Relaxed structures: amorphous SiO2/HfO2 with an oxide layer of 50% Ba and 50% Na

Each slab has the added oxide between SiO2 below and HfO2 above. Learned potentials melted, quenched and relaxed it. DFT then relaxed only its middle, for up to 12 steps.

A slab (Ba4Hf24Na4O102Si24), relaxed in r2SCAN:
158
Lattice="10.5 0 0 0 10.5 0 0 0 29" pbc="T T F"
O 0.125 0.099 5.297
O 0.422 7.996 5.354
O 2.744 9.601 5.504
O 8.546 9.056 5.601
O 8.246 1.367 5.721
Si 1.164 9.407 5.763
O 7.656 3.997 5.906
O 8.871 6.288 5.864
Si 9.131 0.048 6.004
Si 9.46 7.758 6.084
O 6.388 6.367 6.441
O 4.395 0.877 6.454
O 4.925 8.612 6.519
Si 7.702 5.45 6.64
Si 7.792 2.586 6.711
Si 3.871 9.848 6.689
O 3.899 6.18 7.161
Si 5.206 7.167 7.202
O 3.931 3.467 7.265
O 6.352 2.299 7.365
O 1.158 9.436 7.374
Si 4.771 2.083 7.497
O 9.299 10.493 7.633
O 9.624 7.905 7.72
O 8.867 2.793 7.922
Si 3.706 4.853 8.097
O 7.91 5.144 8.246
Si 10.282 9.322 8.181
O 3.472 9.816 8.276
O 2.251 5.004 8.796
O 5.641 7.363 8.767
O 4.45 1.598 9.01
Si 8.786 3.986 9.033
O 10.188 4.809 9.084
O 4.826 4.676 9.221
Si 3.535 0.375 9.526
O 2.055 0.951 9.787
O 10.198 9.527 9.784
Si 1.078 4.825 9.945
Na 2.68 7.398 9.995
O 8.247 1.049 10.245
Na 9.488 6.945 10.236
Si 5.978 7.054 10.346
O 8.443 3.621 10.522
O 1.161 3.332 10.564
Si 5.289 4.231 10.721
Si 9.452 0.132 10.847
O 6.113 2.845 10.802
O 7.335 7.863 10.764
O 4.078 10.128 10.826
O 1.074 6.12 10.865
Si 1.499 1.837 11.046
O 6.227 5.565 10.958
O 4.679 7.664 11.113
Si 7.644 2.319 11.178
O 0.151 1.027 11.477
O 3.962 4.168 11.624
O 8.8 9.652 11.937
Si 4.546 9.081 11.997
O 2.647 1.922 12.173
Si 7.516 8.715 12.193
O 6.09 9.466 12.412
O 7.961 2.085 12.671
Si 3.29 3.294 12.873
O 3.576 8.836 13.204
O 1.983 4.09 13.427
O 7.856 7.722 13.389
O 4.347 3.048 14.012
Ba 1.604 7.068 13.951
Ba 7.916 3.993 14.378
O 10.189 8.661 14.372
Si 8.784 8.035 14.803
O 5.842 5.509 15.044
Si 1.774 4.009 15.112
O 0.255 4.659 15.134
O 9.028 6.469 15.264
Ba 10.185 0.753 15.373
Ba 5.305 7.87 15.386
Na 4.452 1.054 15.473
O 2.849 5.145 15.591
O 2.043 2.533 15.657
O 7.802 8.922 15.698
O 6.058 2.505 15.86
Hf 4.902 4.064 15.873
O 8.71 2.525 16.063
Si 10.127 5.725 16.267
O 0.843 6.713 16.635
O 6.255 0.301 17.41
O 9.246 4.938 17.359
O 0.94 0.768 17.513
O 3.637 0.799 17.537
Hf 7.389 2.078 17.458
O 3.57 7.397 17.465
O 8.79 0.393 17.647
O 6.482 4.27 17.576
O 6.282 7.509 17.627
O 1.199 4.04 17.684
O 3.815 4.053 17.65
O 8.838 7.573 17.809
Na 2.338 9.408 17.764
Hf 2.399 5.751 17.879
Hf 2.225 2.242 17.973
Hf 7.544 9.268 17.976
Hf 7.485 5.942 18.184
Hf 4.872 0.498 19.099
Hf 10.194 0.542 19.126
O 6.042 2.237 19.176
O 8.764 2.583 19.216
Hf 10.211 4.054 19.178
O 0.854 6.004 19.224
Hf 4.785 7.627 19.188
O 0.708 9.264 19.171
Hf 5.065 4.004 19.277
Hf 10.175 7.639 19.302
O 6.067 9.276 19.391
O 0.807 2.308 19.511
O 3.52 2.366 19.643
O 3.505 5.808 19.606
O 6.037 5.846 19.571
O 3.592 9.302 19.638
O 8.777 5.74 19.723
O 8.724 9.352 19.694
O 4.646 0.581 21.298
O 9.899 0.582 21.31
O 4.647 4.088 21.303
O 9.898 4.084 21.311
O 4.646 7.58 21.3
O 9.899 7.579 21.31
O 2.12 0.581 21.496
O 7.371 0.582 21.5
O 2.117 4.084 21.49
O 7.372 4.082 21.5
O 2.116 7.578 21.496
O 7.37 7.582 21.502
Hf 3.236 2.333 21.778
Hf 8.489 2.332 21.79
Hf 3.237 5.832 21.782
Hf 8.489 5.834 21.794
Hf 3.234 9.33 21.78
Hf 8.487 9.332 21.792
Hf 0.654 0.58 22.891
Hf 5.897 0.581 22.884
Hf 0.655 4.081 22.891
Hf 5.901 4.082 22.887
Hf 0.652 7.579 22.894
Hf 5.896 7.581 22.888
O 1.801 2.334 23.307
O 4.604 2.333 23.252
O 7.045 2.332 23.311
O 9.858 2.332 23.265
O 1.801 5.827 23.314
O 4.602 5.84 23.261
O 7.044 5.83 23.316
O 9.856 5.837 23.27
O 1.802 9.328 23.313
O 4.603 9.333 23.253
O 7.045 9.332 23.316
O 9.86 9.333 23.263

A slab (Ba4Hf24Na4O102Si24), relaxed in r2SCAN:
158
Lattice="10.5 0 0 0 10.5 0 0 0 29" pbc="T T F"
O 7.008 1.477 5.309
O 7.602 4.289 5.342
O 7.91 9.407 5.394
O 3.692 1.853 5.509
O 3.615 4.779 5.609
O 8.846 6.849 5.567
O 2.352 7.379 5.685
O 5.194 10.15 5.713
O 0.074 8.82 5.917
O 2.514 9.981 6.011
Si 6.789 10.482 5.953
Si 7.038 2.917 6.079
Si 9.007 8.393 6.12
Si 7.943 5.652 6.214
Si 3.836 0.393 6.263
Si 3.943 3.288 6.264
Si 2.973 6.073 6.432
Si 1.629 8.667 6.405
O 6.534 6.389 6.526
O 5.534 3.272 6.619
O 8.116 2.613 7.245
O 1.665 5.462 7.183
O 4.109 6.675 7.438
O 2.869 3.189 7.493
O 8.678 5.124 7.578
O 6.96 10.434 7.574
O 8.649 8.45 7.718
O 0.127 3.354 7.797
O 3.984 0.674 7.868
Si 5.672 6.67 7.858
Si 1.584 4.051 7.961
O 1.655 8.47 8.031
Si 9.042 3.619 8.093
Si 7.398 9.168 8.494
O 6.181 8.06 8.553
O 5.913 5.393 8.826
Si 3.876 0.481 9.528
O 1.815 4.132 9.536
Si 1.601 9.032 9.547
O 8.791 3.628 9.673
O 2.339 10.439 9.691
O 7.999 9.663 9.895
O 9.802 1.232 9.976
O 0.055 9.199 10.068
O 4.922 9.961 10.262
O 3.94 1.8 10.449
Si 5.465 5.341 10.392
Si 9.39 10.247 10.498
O 2.258 7.979 10.561
O 4.044 6.11 10.706
Si 9.395 2.61 10.764
O 5.29 3.838 10.874
Si 1.541 4.12 11.103
O 6.713 6.025 11.108
Na 9.887 7.248 11.158
O 1.413 5.714 11.417
Si 2.735 6.712 11.425
O 0.178 3.32 11.473
Si 4.261 2.851 11.668
O 8.247 2.284 11.822
O 2.778 3.55 11.938
Si 5.332 9.777 11.896
O 5.948 8.28 12.11
O 9.18 10.363 12.095
O 6.564 0.324 12.189
Si 6.681 6.876 12.512
Si 7.995 0.869 12.7
O 8.279 7.044 12.744
O 4.133 10.018 12.903
O 2.947 7.029 13.01
O 4.847 2.619 13.121
O 0.382 7.79 13.165
Na 6.985 3.755 13.262
Na 1.906 10.198 13.42
O 5.876 6.029 13.604
Si 1.611 7.203 14.019
Hf 9.558 6.338 14.128
O 8.098 1.342 14.186
O 8.689 4.627 14.509
O 1.074 5.761 14.524
Ba 4.69 8.175 15.003
Ba 4.188 4.535 15.122
O 6.878 9.273 15.122
Ba 5.667 0.997 15.162
O 2.035 8.191 15.213
O 0.854 0.356 15.306
Ba 9.927 2.392 15.682
O 8.857 6.981 15.754
O 6.461 3.691 16.044
Hf 7.718 5.193 16.306
O 6.351 6.737 16.378
Hf 1.417 9.618 16.598
Hf 7.883 8.68 16.654
O 3.278 10.38 16.727
O 4.564 2.112 17.112
O 9.89 8.908 17.193
O 9.254 4.424 17.36
O 4.185 7.932 17.637
O 4.482 5.029 17.67
O 7.235 10.394 17.689
O 9.768 1.171 17.932
Hf 5.569 3.417 18.19
Hf 5.621 6.712 18.291
O 7.672 7.737 18.441
Hf 3.555 0.975 18.491
O 6.958 5.096 18.454
O 1.989 2.284 18.6
O 1.247 7.617 18.717
O 1.767 10.159 18.744
O 7.346 2.651 18.947
Hf 9.795 8.015 19.045
Hf 8.145 0.855 19.068
Na 2.688 4.511 19.214
Hf 8.684 4.383 19.259
Hf 3.068 8.235 19.282
Hf 0.615 1.196 19.397
O 4.492 2.618 19.661
O 4.204 9.897 19.711
O 9.57 6.136 19.764
O 4.255 6.596 19.816
O 9.623 9.927 19.823
O 9.794 2.764 19.868
O 8.226 1.048 21.43
O 2.976 1.065 21.431
O 8.226 4.548 21.425
O 2.977 4.559 21.424
O 2.976 8.067 21.427
O 8.226 8.051 21.428
O 0.255 1.058 21.626
O 5.505 1.056 21.623
O 0.255 4.556 21.626
O 5.505 4.556 21.62
O 0.253 8.06 21.627
O 5.505 8.059 21.622
Hf 4.39 2.806 21.909
Hf 9.641 2.805 21.912
Hf 4.393 6.307 21.906
Hf 9.643 6.305 21.911
Hf 4.389 9.808 21.913
Hf 9.639 9.808 21.915
Hf 1.726 1.061 23.017
Hf 6.975 1.051 23.015
Hf 1.731 4.558 23.012
Hf 6.978 4.551 23.01
Hf 1.728 8.061 23.014
Hf 6.976 8.051 23.013
O 0.58 2.81 23.442
O 3.023 2.814 23.386
O 5.829 2.804 23.437
O 8.27 2.799 23.383
O 0.586 6.31 23.437
O 3.026 6.311 23.378
O 5.832 6.304 23.434
O 8.275 6.295 23.383
O 0.578 9.813 23.443
O 3.021 9.812 23.388
O 5.828 9.804 23.441
O 8.27 9.796 23.389

A slab (Ba4Hf24Na4O102Si24), relaxed in r2SCAN:
158
Lattice="10.5 0 0 0 10.5 0 0 0 29" pbc="T T F"
O 0.666 5.363 5.272
O 9.705 2.914 5.354
O 2.442 7.147 5.641
O 4.953 0.424 5.712
O 10.183 0.298 5.781
O 7.594 1.298 5.792
O 0.193 8.203 5.878
O 2.316 9.972 5.878
Si 9.18 1.547 6.13
Si 10.303 4.247 6.087
O 4.221 5.457 6.12
Si 0.956 6.766 6.095
O 5.508 2.968 6.247
O 4.506 8.368 6.34
Si 0.749 9.684 6.344
Si 6.073 1.426 6.394
O 6.653 5.391 6.385
Si 3.874 9.891 6.415
O 9.153 5.271 6.546
Si 3.725 6.947 6.577
Si 5.353 4.503 6.764
O 0.578 3.699 7.408
Si 7.882 5.614 7.391
O 9.308 1.839 7.729
O 0.909 6.389 7.694
O 6.154 0.969 7.96
O 7.91 7.113 8.041
O 0.769 9.697 7.977
O 3.804 10.355 7.979
O 3.369 6.848 8.174
O 5.13 4.514 8.386
Si 10.492 2.656 8.504
O 7.689 4.542 8.612
Si 4.909 0.551 8.929
O 1.204 1.643 8.882
Si 2.011 6.292 8.88
Si 1.172 0.087 9.226
Si 6.334 4.647 9.483
O 2.187 4.815 9.51
O 4.286 1.859 9.657
Si 7.691 7.143 9.738
O 9.95 3.288 9.857
O 1.617 7.306 10.048
O 6.403 6.158 10.086
O 5.298 10.025 10.075
O 7.389 8.612 10.365
O 6.298 3.411 10.518
O 8.991 6.587 10.505
O 1.288 10.102 10.66
Si 4.908 2.685 10.931
Si 2.449 4.391 11.065
Si 6.27 9.438 11.231
O 3.961 3.923 11.276
O 1.497 3.171 11.492
Si 10.315 3.232 11.472
Si 1.759 7.167 11.656
Na 2.578 0.84 12.018
O 2.239 5.658 12.012
O 6.98 0.132 12.086
O 9.953 4.722 12.05
Si 9.474 6.289 12.069
O 4.924 1.657 12.169
O 2.886 8.139 12.195
O 5.441 8.528 12.235
O 9.855 1.97 12.251
O 0.281 7.313 12.28
Ba 9.638 9.986 12.916
Si 6.27 1.278 13.129
O 8.496 6.671 13.232
Si 4.189 8.108 13.209
O 7.06 2.609 13.458
O 1.532 0.257 13.806
O 4.522 6.803 14.019
O 3.755 9.332 14.198
O 5.827 0.67 14.545
Ba 6.678 5.183 14.468
O 8.743 0.784 14.845
Si 2.265 9.758 14.83
Ba 0.198 2.203 15.039
O 1.388 8.48 15.288
Na 3.952 1.805 15.499
Na 2.937 6.674 15.64
Na 10.124 6.954 15.563
Hf 7.307 1.934 15.654
O 8.592 3.537 15.725
O 5.53 3.323 15.763
O 2.665 0.026 16.22
Ba 5.312 9.315 16.617
O 7.364 0.349 17.164
O 0.127 5.344 17.32
O 3.437 5.267 17.331
O 6.981 5.29 17.299
O 7.372 8.011 17.316
O 10.4 0.099 17.402
O 3.229 8.017 17.412
O 3.362 2.745 17.497
O 0.146 2.844 17.534
O 10.368 8.067 17.482
Hf 1.583 9.252 17.614
O 7.068 2.78 17.654
Hf 5.25 4.047 17.673
Hf 8.773 4.119 17.738
Hf 8.755 9.423 17.878
Hf 1.78 4.176 17.991
O 5.139 0.415 18.699
O 1.894 0.325 18.931
Hf 6.968 6.773 18.897
Hf 0.007 1.447 19.003
Hf 6.933 1.355 19.029
Hf 10.492 6.726 19.02
Hf 3.588 6.807 18.986
Hf 3.525 1.5 19.073
O 5.243 5.582 19.077
O 8.754 5.631 19.125
O 1.775 5.618 19.335
O 8.715 0.315 19.361
O 5.232 2.871 19.445
O 8.86 2.869 19.419
O 5.272 8.042 19.415
O 1.648 8.164 19.428
O 1.739 2.847 19.534
O 8.759 8.138 19.497
O 3.501 1.709 21.126
O 6.999 1.713 21.125
O 10.498 1.712 21.131
O 0.006 6.962 21.112
O 3.501 6.96 21.123
O 7 6.963 21.116
O 0.006 4.237 21.315
O 3.503 4.237 21.316
O 7.004 4.24 21.314
O 0.004 9.492 21.309
O 3.505 9.488 21.322
O 7.002 9.49 21.316
Hf 1.754 3.121 21.609
Hf 5.254 3.123 21.605
Hf 8.752 3.125 21.61
Hf 1.753 8.374 21.601
Hf 5.254 8.375 21.607
Hf 8.753 8.377 21.595
Hf 0.003 0.456 22.71
Hf 3.504 0.46 22.711
Hf 7.003 0.461 22.709
Hf 0.006 5.714 22.699
Hf 3.505 5.707 22.706
Hf 7.005 5.712 22.701
O 1.753 1.753 23.085
O 5.251 1.754 23.08
O 8.747 1.757 23.087
O 1.756 4.563 23.131
O 5.255 4.561 23.129
O 8.755 4.568 23.129
O 1.748 7.006 23.076
O 5.257 7.003 23.078
O 8.755 7.008 23.066
O 1.75 9.811 23.13
O 5.256 9.811 23.137
O 8.755 9.813 23.127

A slab (Ba4Hf24Na4O102Si24), relaxed in r2SCAN:
158
Lattice="10.5 0 0 0 10.5 0 0 0 29" pbc="T T F"
O 9.567 7.525 5.179
O 6.724 8.22 5.158
O 1.742 6.793 5.635
O 4.538 7.1 5.679
Si 8.147 7.855 5.947
Si 5.357 8.448 6.096
Si 0.199 6.823 6.157
O 7.968 3.675 6.328
O 10.166 5.298 6.407
Si 3.17 6.574 6.407
O 4.016 9.436 6.438
O 6.979 1.038 6.62
O 5.403 3.307 6.608
O 3.407 5.007 6.659
O 8.493 9.266 6.729
O 7.877 6.436 6.792
Si 6.842 2.643 6.956
Si 8.683 5.002 7.013
Si 7.304 10.127 7.441
O 6.141 8.973 7.453
Si 4.506 4.257 7.574
O 0.11 7.643 7.559
O 3.148 7.397 7.812
Na 0.943 1.277 7.869
Si 3.329 9.028 7.887
O 1.824 9.548 8.136
O 5.345 5.358 8.488
O 6.963 2.756 8.566
O 3.683 3.305 8.586
O 8.854 4.557 8.586
Si 0.592 8.653 8.723
O 7.638 0.006 8.967
O 9.391 1.949 9.213
O 4.172 9.455 9.202
O 10.077 9.801 9.206
O 1.292 2.656 9.368
Si 8.351 3.229 9.352
Si 9.038 0.402 9.741
Si 2.712 2.93 9.916
O 1.118 7.749 9.905
Si 5.523 6.006 10.002
O 6.957 6.807 10.144
Na 5.682 1.005 10.427
O 4.373 7.112 10.419
O 3.441 1.57 10.622
Si 4.143 8.721 10.669
O 8.031 3.515 10.888
O 9.52 6.591 10.867
O 5.653 4.711 10.979
O 2.76 4.102 11.062
O 8.857 0.173 11.308
Si 0.439 7.291 11.307
O 2.813 9.446 11.275
Si 8.02 6.862 11.392
O 5.356 9.385 11.521
Si 2.776 0.544 11.788
Si 6.909 4.218 11.934
O 1.456 6.264 11.94
O 0.042 8.631 12.124
O 8.013 8.271 12.21
O 1.373 1.004 12.266
Si 2.315 4.942 12.393
O 7.594 5.654 12.415
Si 9.17 9.462 12.472
O 3.967 0.565 12.975
O 6.605 3.171 13.046
Si 4.957 9.726 13.132
Ba 10.106 2.355 13.231
O 3.607 5.309 13.272
Na 4.46 3.143 13.58
O 1.458 4.201 13.558
O 4.087 8.435 13.593
O 9.216 10.227 13.834
O 6.243 9.944 13.967
Ba 7.032 7.33 14.922
O 2.1 7.301 15.063
Si 3.627 7.854 15.074
Hf 2.663 5.282 15.187
O 4.452 6.502 15.416
O 9.632 7.089 15.36
Ba 7.211 1.126 15.525
O 0.432 1.69 15.57
Na 2.678 1.387 15.794
O 3.663 3.55 15.758
O 0.577 4.917 16.073
O 3.919 9.057 16.107
Ba 0.053 9.48 16.095
O 8.534 3.31 16.272
O 7.83 9.114 16.345
Si 10.158 6.215 16.551
Hf 0.061 3.092 16.832
O 2.87 5.469 17.385
O 5.95 2.751 17.471
O 8.856 5.695 17.488
O 2.521 0.179 17.742
O 8.863 0.58 17.749
Hf 4.2 3.927 17.666
O 5.786 0.177 17.824
O 5.85 5.233 17.809
O 0.475 6.969 17.793
Hf 7.603 3.953 17.924
O 1.768 2.828 17.972
Hf 4.095 9.466 18.075
Hf 7.537 9.466 18.193
O 9.595 3.257 18.633
O 5.887 8.184 18.552
O 3.181 7.987 19.002
Hf 2.214 6.333 19.055
O 8.889 8.338 19.096
Hf 2.298 1.407 19.282
Hf 5.753 1.562 19.331
O 4.035 2.678 19.256
Hf 5.688 6.449 19.393
Hf 9.358 6.522 19.359
Hf 9.13 1.51 19.467
O 7.369 2.768 19.579
O 0.477 0.653 19.837
O 3.975 5.425 19.799
O 7.53 5.601 19.792
O 4.056 0.186 19.863
O 7.443 0.232 19.929
O 0.538 5.556 19.936
O 2.24 1.434 21.537
O 5.752 1.435 21.534
O 9.245 1.441 21.534
O 2.248 6.684 21.529
O 5.743 6.686 21.531
O 9.244 6.689 21.529
O 2.246 4.154 21.725
O 5.745 4.157 21.721
O 9.245 4.161 21.729
O 2.243 9.406 21.726
O 5.744 9.408 21.73
O 9.244 9.412 21.725
Hf 0.494 0.026 22.018
Hf 3.994 0.021 22.017
Hf 7.494 0.027 22.019
Hf 0.496 5.273 22.012
Hf 3.995 5.272 22.012
Hf 7.494 5.275 22.011
Hf 2.244 2.687 23.12
Hf 5.746 2.689 23.116
Hf 9.245 2.688 23.12
Hf 2.243 7.934 23.115
Hf 5.743 7.936 23.118
Hf 9.243 7.939 23.113
O 0.492 1.393 23.495
O 3.997 1.392 23.486
O 7.498 1.394 23.494
O 0.496 3.836 23.543
O 3.995 3.834 23.542
O 7.492 3.837 23.541
O 0.496 6.642 23.483
O 3.995 6.64 23.487
O 7.493 6.643 23.486
O 0.492 9.084 23.542
O 3.991 9.082 23.545
O 7.494 9.085 23.544

A slab (Ba4Hf24Na4O102Si24), relaxed in r2SCAN:
158
Lattice="10.5 0 0 0 10.5 0 0 0 29" pbc="T T F"
O 8.241 4.316 5.28
O 5.349 4.508 5.412
O 0.232 5.026 5.399
O 10.277 2.437 5.801
O 2.716 5.594 5.813
O 0.695 7.567 5.87
Si 9.689 3.949 5.986
O 0.072 10.287 6.048
Si 6.854 4.629 6.095
O 8.18 1.117 6.242
Si 1.188 6.043 6.217
O 2.595 9.152 6.229
Si 3.985 4.705 6.338
O 5.634 1.477 6.462
Si 0.996 9.025 6.536
Si 9.772 1.103 6.6
O 3.477 3.138 6.577
O 6.851 6.189 6.604
O 5.046 8.304 7.041
Si 7.044 1.832 7.157
O 6.988 3.467 7.246
Si 4.295 1.884 7.274
Si 3.743 9.258 7.378
Si 5.669 6.847 7.544
O 3.729 0.395 7.591
O 9.613 4.097 7.613
O 4.532 5.652 7.589
O 0.929 5.877 7.828
O 0.747 9.041 8.147
O 9.845 1.242 8.251
O 7.288 1.22 8.653
O 4.702 2.615 8.658
Si 10.188 5.199 8.651
O 3.22 8.6 8.771
O 8.946 6.193 8.936
O 6.398 7.083 8.969
Si 8.757 1.443 9.408
Si 1.712 8.915 9.384
O 5.992 4.751 9.794
Si 4.766 3.702 9.85
O 3.383 4.618 9.874
O 0.632 4.676 9.939
O 9.249 2.85 10.038
Si 7.327 5.905 9.952
O 1.703 10.284 10.23
O 1.012 7.794 10.308
O 8.812 0.41 10.658
Si 2.027 4.671 10.794
Na 4.586 6.524 10.879
O 8.089 4.811 10.98
O 4.697 2.787 11.203
O 6.926 6.871 11.316
Si 9.105 3.692 11.438
Na 7.277 9.236 11.486
O 2.272 6.105 11.615
O 2.182 3.385 11.786
Si 1.341 7.432 11.85
Si 1.71 10.428 11.844
O 2.953 0.88 12.19
Si 9.185 0.855 12.238
Si 3.486 2.458 12.262
O 0.311 0.55 12.384
O 8.764 2.439 12.448
O 10.186 4.503 12.361
O 1.986 8.866 12.428
O 0.145 7.068 12.849
Si 6.957 6.755 13
O 8.238 0.016 13.14
Si 9.931 5.683 13.481
O 5.748 5.779 13.539
O 8.35 6.068 13.543
O 6.706 8.252 13.472
O 3.961 2.667 13.738
O 3.191 5.643 14.209
Na 5.088 9.351 14.656
Ba 6.373 2.775 14.761
Si 4.657 5.907 14.836
O 0.089 5.295 14.864
Ba 2.043 3.491 15.225
Ba 8.269 9.388 15.354
Ba 1.881 7.213 15.546
O 4.697 7.363 15.621
O 5.258 0.814 15.712
O 4.99 4.646 15.837
O 10.009 0.908 15.885
Na 1.465 10.343 16.158
O 10.494 8.533 16.275
O 6.05 9.515 17.523
O 3.382 9.622 17.488
Hf 4.884 0.916 17.597
O 3.422 2.667 17.555
O 5.976 2.737 17.564
O 0.703 2.927 17.622
O 8.638 2.92 17.677
O 0.717 6.129 17.701
O 3.4 6.157 17.683
O 5.967 6.183 17.743
O 8.705 6.202 17.746
Hf 9.838 1.23 17.75
Hf 4.832 4.443 17.929
Hf 4.849 7.864 17.876
O 8.864 9.748 17.899
Hf 9.953 7.847 18.02
Hf 9.997 4.518 18.173
O 1.091 0.663 18.658
Hf 2.165 2.686 19.131
O 6.222 0.903 19.24
Hf 7.303 2.682 19.225
Hf 2.131 6.18 19.224
O 1.065 8.129 19.186
Hf 7.351 9.69 19.235
Hf 7.326 6.209 19.265
Hf 2.373 9.718 19.255
O 6.212 4.423 19.474
O 6.214 7.959 19.463
O 0.979 4.449 19.568
O 3.486 4.393 19.595
O 3.573 7.939 19.626
O 3.473 0.976 19.657
O 8.737 1.09 19.674
O 8.741 4.485 19.738
O 8.725 7.925 19.728
O 2.346 2.717 21.349
O 7.596 2.711 21.35
O 2.345 6.212 21.349
O 7.595 6.214 21.349
O 2.344 9.711 21.348
O 7.594 9.713 21.35
O 4.874 2.712 21.547
O 10.126 2.712 21.545
O 4.874 6.214 21.544
O 10.124 6.208 21.546
O 4.875 9.713 21.546
O 10.122 9.711 21.546
Hf 3.762 0.962 21.83
Hf 9.011 0.962 21.832
Hf 3.76 4.463 21.832
Hf 9.011 4.46 21.832
Hf 3.76 7.963 21.831
Hf 9.009 7.959 21.831
Hf 1.098 2.711 22.935
Hf 6.348 2.712 22.936
Hf 1.098 6.209 22.935
Hf 6.346 6.212 22.934
Hf 1.097 9.71 22.933
Hf 6.348 9.712 22.936
O 2.394 0.963 23.301
O 7.645 0.965 23.307
O 2.394 4.465 23.308
O 7.642 4.463 23.304
O 2.395 7.962 23.306
O 7.645 7.962 23.308
O 5.202 0.961 23.361
O 10.453 0.962 23.358
O 5.201 4.463 23.359
O 10.451 4.46 23.362
O 5.203 7.964 23.358
O 10.453 7.96 23.356

A slab (Ba4Hf24Na4O102Si24), relaxed in r2SCAN:
158
Lattice="10.5 0 0 0 10.5 0 0 0 29" pbc="T T F"
O 6.974 1.133 5.175
O 1.548 0.157 5.4
O 4.211 0.313 5.356
O 9.504 0.503 5.365
O 8.792 3.213 5.365
Si 8.408 1.641 5.764
O 10.424 8.464 5.893
Si 5.689 0.572 6.026
O 9.564 5.928 6.013
Si 2.854 0.858 6.072
O 3.076 2.492 6.147
Si 0.152 10.073 6.059
Si 8.686 4.574 6.31
O 7.142 5.053 6.292
O 6.045 9.573 6.52
Si 9.586 7.378 6.79
O 4.683 4.481 6.909
O 8.088 7.968 6.89
O 5.433 1.809 7.063
Si 4.251 2.934 7.208
O 8.391 1.663 7.399
Si 5.97 5.375 7.356
O 5.741 6.997 7.435
Si 6.633 8.383 7.433
O 2.651 0.529 7.682
O 0.504 2.255 7.737
O 0.215 10.229 7.695
O 9.149 4.119 7.804
Si 9.465 2.589 8.201
Si 1.196 0.878 8.316
O 10.138 7.206 8.324
O 3.826 2.789 8.748
O 6.43 4.784 8.792
O 6.766 9.087 8.875
O 2.158 7.727 9.195
Na 3.506 9.303 9.235
Si 0.822 6.968 9.373
O 1.013 5.314 9.592
O 9.405 2.296 9.781
O 1.202 0.929 9.917
Si 4.026 3.025 10.359
Si 6.48 4.612 10.426
Si 6.586 9.588 10.405
O 5.109 10.278 10.582
Si 0.144 1.885 10.743
O 5.573 3.3 10.676
O 10.415 7.378 10.698
O 7.748 0.127 10.814
O 3.144 4.302 10.87
Si 1.553 4.635 10.931
O 5.698 5.921 10.942
O 0.915 3.182 11.242
O 3.659 1.765 11.308
O 7.806 4.374 11.329
O 6.607 8.325 11.404
O 10.056 0.944 11.916
Si 5.623 7.154 11.949
O 4.065 7.663 11.922
Si 4.487 0.507 11.97
Si 8.432 0.667 12.185
O 1.261 5.669 12.201
Si 0.444 7.115 12.158
O 3.209 10.076 12.499
O 1.521 8.252 12.561
O 7.835 2.055 12.704
Si 8.175 3.707 12.838
Si 3.085 8.503 12.898
O 5.522 0.628 13.136
O 9.714 7.347 13.179
O 8.498 9.873 13.182
O 9.675 3.807 13.322
Na 1.075 10.499 13.354
O 6.012 6.877 13.452
O 7.227 4.306 14.028
Si 9.203 8.642 14.014
Na 6.249 9.251 14.289
O 3.236 8.086 14.439
Ba 2.806 5.411 14.565
O 10.374 9.299 14.952
O 8.141 8.157 15.117
Hf 6.388 5.913 15.195
O 4.944 4.704 15.531
Ba 9.312 3.616 15.858
O 3.949 10.486 15.922
Ba 5.532 2.125 15.974
O 5.524 7.612 16.073
O 0.961 4.996 16.166
Hf 3.906 8.592 16.389
O 7.855 5.644 16.559
O 8.386 0.363 16.662
Hf 9.193 9.076 16.692
O 2.694 7.083 17.373
Ba 2.082 0.922 17.534
Hf 1.059 5.979 17.777
O 7.401 2.708 17.949
O 10.151 7.469 17.865
O 3.752 2.712 17.96
O 7.701 8.317 17.957
O 10.313 2.235 18.137
O 0.016 9.94 18.081
Hf 8.271 6.325 18.346
O 3.76 9.197 18.365
Hf 8.582 1.097 18.514
O 9.752 4.991 18.651
O 6.649 0.304 19.058
O 1.672 4.702 19.178
O 4.126 5.578 19.294
O 6.947 5.378 19.388
Hf 3.601 7.482 19.411
Hf 3.483 3.739 19.585
Na 4.491 0.478 19.708
Hf 0.14 3.433 19.681
Hf 6.95 3.505 19.718
Hf 10.372 8.744 19.703
Hf 7.097 9.073 19.762
O 8.911 10.162 20.009
O 1.673 7.724 20.111
O 1.846 2.393 20.211
O 8.746 2.575 20.231
O 8.785 7.569 20.201
O 5.406 7.963 20.215
O 5.225 2.672 20.25
O 0.052 3.729 21.879
O 3.544 3.729 21.876
O 7.055 3.727 21.879
O 0.05 8.977 21.872
O 3.547 8.976 21.871
O 7.056 8.976 21.873
O 0.048 1.2 22.073
O 3.546 1.2 22.071
O 7.052 1.199 22.068
O 0.047 6.448 22.072
O 3.55 6.449 22.071
O 7.048 6.447 22.067
Hf 1.797 2.316 22.362
Hf 5.299 2.313 22.355
Hf 8.8 2.317 22.36
Hf 1.798 7.563 22.353
Hf 5.3 7.563 22.356
Hf 8.799 7.565 22.354
Hf 0.048 4.978 23.465
Hf 3.547 4.977 23.463
Hf 7.048 4.979 23.462
Hf 0.048 10.225 23.459
Hf 3.547 10.224 23.458
Hf 7.05 10.228 23.458
O 1.8 3.681 23.838
O 5.295 3.682 23.826
O 8.803 3.683 23.837
O 1.801 8.928 23.828
O 5.3 8.931 23.826
O 8.802 8.931 23.829
O 1.797 0.871 23.888
O 5.299 0.872 23.88
O 8.798 0.874 23.887
O 1.797 6.125 23.886
O 5.3 6.125 23.889
O 8.794 6.126 23.885
